Relaxed structures: Pmmn RuB2(110) on I-42d AgAlSe2(110)

2 cells of RuB2(110) on 1 of AgAlSe2(110), with [1-1-1] along [1-11]; the film is strained by +4.7% and −0.3% in the plane and −1.1% along its normal. The learned potential PET-MAD placed the film on the substrate, for up to three pairs of terminations. DFT then relaxed up to 6 Å on each side of the interface, with the rest of the substrate held and the rest of the film rigid, and the same atoms of each slab alone.

The interface (9 Ag, 9 Al, 40 B, 20 Ru and 18 Se atoms), relaxed in r2SCAN+rVV10:
96
Lattice="6.8866 0 0 -1.7005 6.6733 0 0 0 43.2" pbc="T T F"
Se 0.319 2.667 6.747
Se 2.602 5.794 7.419
Ag 6.604 0.434 7.857
Al 2.09 3.531 7.896
Ag -0.524 3.204 9.158
Se 3.682 2.456 9.285
Al 3.422 0.069 9.404
Se -0.511 5.883 9.629
Se 2.892 5.981 11.374
Ag 2.584 3.347 11.532
Al 5.172 6.665 11.534
Se 0.114 2.384 11.649
Se -0.722 5.717 13.482
Ag 3.443 0 13.636
Al -0.85 3.337 13.636
Se 3.761 2.624 13.79
Se 0.318 2.624 15.595
Ag 0 0 15.749
Al 2.593 3.337 15.749
Se 2.722 5.717 15.903
Se 3.572 2.381 17.708
Al 3.443 0 17.862
Ag -0.85 3.337 17.862
Se -0.533 5.961 18.016
Se 2.893 5.979 19.838
Al 6.858 0.052 19.924
Ag 2.7 3.35 20.041
Se 0.182 2.414 20.115
Se -0.797 5.685 21.853
Al 5.944 3.309 22.021
Ag 1.67 6.436 22.215
Se 3.758 2.42 22.271
Se 0.339 2.811 23.977
Ag 0.798 0.162 24.196
Se 3.212 5.675 24.25
Al 2.708 3.253 24.283
B 3.534 4.648 26.148
B 0.933 1.233 26.214
B 0.652 5.369 26.298
B 4.918 2.012 26.384
Ru 2.932 2.486 26.641
Ru -0.053 3.206 26.585
Ru 2.495 6.502 26.625
Ru -1.256 5.838 26.721
B 6.236 1.072 26.917
B 4.78 3.741 26.919
B 2.216 0.384 27.003
B 1.945 4.418 26.987
B -0.19 2.251 28.508
B 3.836 3.012 28.541
B 2.403 5.586 28.539
B -0.471 6.33 28.58
Ru 6.035 0.207 29.027
Ru 3.088 0.795 28.997
Ru 1.753 3.534 29.02
Ru 5.675 4.124 28.996
B 1.005 1.32 29.461
B 5.051 2.071 29.468
B 3.609 4.656 29.458
B 0.756 5.404 29.483
B 0.046 0.605 30.952
B 5.497 3.187 30.951
B 2.639 3.942 30.952
B 1.204 6.524 30.951
Ru 4.852 1.109 31.416
Ru 1.903 1.724 31.412
Ru 0.559 4.446 31.416
Ru 4.496 5.061 31.412
B -0.178 2.233 31.877
B 3.851 2.984 31.876
B 2.415 5.569 31.877
B -0.442 6.321 31.876
B 1.712 0.768 33.351
B 5.741 1.524 33.352
B 4.305 4.104 33.351
B 1.447 4.86 33.352
Ru 3.675 2.036 33.785
Ru 0.706 2.643 33.782
Ru -0.619 5.372 33.785
Ru 3.299 5.979 33.782
B 0.059 0.577 34.28
B 5.519 3.171 34.279
B 2.652 3.913 34.28
B 1.225 6.508 34.279
B 0.516 1.742 35.925
B 4.504 2.439 35.925
B 3.109 5.078 35.925
B 0.211 5.776 35.925
Ru 3.779 0.268 36.162
Ru 2.442 2.981 36.161
Ru -0.515 3.605 36.162
Ru 5.035 6.317 36.161
B 1.792 0.756 36.506
B 5.77 1.445 36.504
B 4.385 4.093 36.506
B 1.477 4.782 36.504

The strained slab of Pmmn RuB2(110) alone (40 B and 20 Ru atoms), relaxed in r2SCAN+rVV10:
60
Lattice="6.8866 0 0 -1.7005 6.6733 0 0 0 24" pbc="T T F"
B 1.002 1.385 6.881
B 5.027 2.068 6.889
B 3.594 4.702 6.871
B 0.74 5.382 6.874
B 2.31 0.381 6.974
Ru 3.006 2.597 7.212
Ru -1.286 5.912 7.231
Ru 2.649 6.508 7.245
Ru 0.042 3.191 7.28
B 4.869 3.722 7.422
B 6.267 1.092 7.517
B 1.969 4.427 7.545
B -0.207 2.255 9.137
B 3.808 2.978 9.116
B 2.381 5.606 9.124
B -0.496 6.309 9.13
Ru 6.024 0.178 9.616
Ru 3.074 0.802 9.648
Ru 1.739 3.513 9.617
Ru 5.646 4.138 9.619
B 1.009 1.29 10.036
B 5.024 2.066 10.049
B 3.586 4.637 10.048
B 0.737 5.403 10.037
B 0.02 0.602 11.54
B 5.471 3.184 11.539
B 2.613 3.939 11.54
B 1.178 6.521 11.539
Ru 4.827 1.107 12.003
Ru 1.878 1.722 12
Ru 0.533 4.443 12.003
Ru 4.471 5.058 12
B -0.203 2.23 12.465
B 3.825 2.981 12.464
B 2.389 5.566 12.465
B -0.468 6.318 12.464
B 1.686 0.765 13.939
B 5.715 1.521 13.94
B 4.279 4.102 13.939
B 1.421 4.858 13.94
Ru 3.649 2.033 14.373
Ru 0.68 2.64 14.37
Ru -0.645 5.369 14.373
Ru 3.273 5.977 14.37
B 0.033 0.574 14.868
B 5.493 3.168 14.867
B 2.627 3.91 14.868
B 1.2 6.505 14.867
B 0.491 1.739 16.513
B 4.478 2.437 16.513
B 3.084 5.076 16.513
B 0.185 5.773 16.513
Ru 3.753 0.265 16.75
Ru 2.416 2.978 16.749
Ru -0.54 3.602 16.75
Ru 5.009 6.314 16.749
B 1.766 0.753 17.094
B 5.744 1.443 17.092
B 4.359 4.09 17.094
B 1.451 4.779 17.092
